Relaxed surfaces of CuInPb2 (I4/mcm)

Miller indices refer to the conventional cell with roughly a = 6.6 Å, c = 17.8 Å. A slab's termination, or an adsorbate's site, needn't be the most stable one. Unless it was free, the lattice is the bulk crystal's, which may come from another functional.

A (001) slab (4 Cu, 4 In and 8 Pb atoms), relaxed in r2SCAN:
16
Lattice="6.6369 0 0 0 6.6369 0 0 0 20.2545" pbc="T T F"
Pb 4.647 1.329 7.203
Pb 1.329 1.99 7.203
Pb 5.308 4.647 7.203
Pb 1.99 5.308 7.203
Cu 0 0 8.849
Cu 3.318 3.318 8.849
In 2.253 1.065 10.127
In 5.571 2.253 10.127
In 1.065 4.384 10.127
In 4.384 5.571 10.127
Cu 0 0 11.405
Cu 3.318 3.318 11.405
Pb 4.647 1.329 13.051
Pb 1.329 1.99 13.051
Pb 5.308 4.647 13.051
Pb 1.99 5.308 13.051

A (001) slab with H added as an adsorbate (4 Cu, 1 H, 4 In and 8 Pb atoms), relaxed in r2SCAN with the first 10 atoms held:
17
Lattice="6.6369 0 0 0 6.6369 0 0 0 20.2545" pbc="T T F"
Pb 4.647 1.329 5.953
Pb 1.329 1.99 5.953
Pb 5.308 4.647 5.953
Pb 1.99 5.308 5.953
Cu 0 0 7.599
Cu 3.318 3.318 7.599
In 2.253 1.065 8.877
In 5.571 2.253 8.877
In 1.065 4.384 8.877
In 4.384 5.571 8.877
Cu 6.619 0.032 10.128
Cu 3.304 3.299 10.141
Pb 4.488 1.171 11.7
Pb 1.332 1.768 11.91
Pb 1.635 5.033 11.894
Pb 4.998 4.564 12.007
H 5.398 2.54 12.816

A (001) slab with H added as an adsorbate (4 Cu, 1 H, 4 In and 8 Pb atoms), relaxed in r2SCAN with the first 10 atoms held:
17
Lattice="6.6369 0 0 0 6.6369 0 0 0 20.2545" pbc="T T F"
Pb 4.647 1.329 5.953
Pb 1.329 1.99 5.953
Pb 5.308 4.647 5.953
Pb 1.99 5.308 5.953
Cu 0 0 7.599
Cu 3.318 3.318 7.599
In 2.253 1.065 8.877
In 5.571 2.253 8.877
In 1.065 4.384 8.877
In 4.384 5.571 8.877
H 0 3.318 9.995
Cu 0 0 10.149
Cu 3.318 3.318 10.149
Pb 1.938 1.38 11.92
Pb 5.228 1.91 11.948
Pb 1.409 4.727 11.948
Pb 4.698 5.257 11.92

A (001) slab (4 Cu, 4 In and 8 Pb atoms), relaxed in r2SCAN with the first 10 atoms held:
16
Lattice="6.6369 0 0 0 6.6369 0 0 0 20.2545" pbc="T T F"
Pb 4.647 1.329 5.953
Pb 1.329 1.99 5.953
Pb 5.308 4.647 5.953
Pb 1.99 5.308 5.953
Cu 0 0 7.599
Cu 3.318 3.318 7.599
In 2.253 1.065 8.877
In 5.571 2.253 8.877
In 1.065 4.384 8.877
In 4.384 5.571 8.877
Cu 0 0 10.167
Cu 3.319 3.319 10.167
Pb 2.029 1.293 11.916
Pb 5.346 2.026 11.916
Pb 1.293 4.612 11.917
Pb 4.611 5.345 11.916
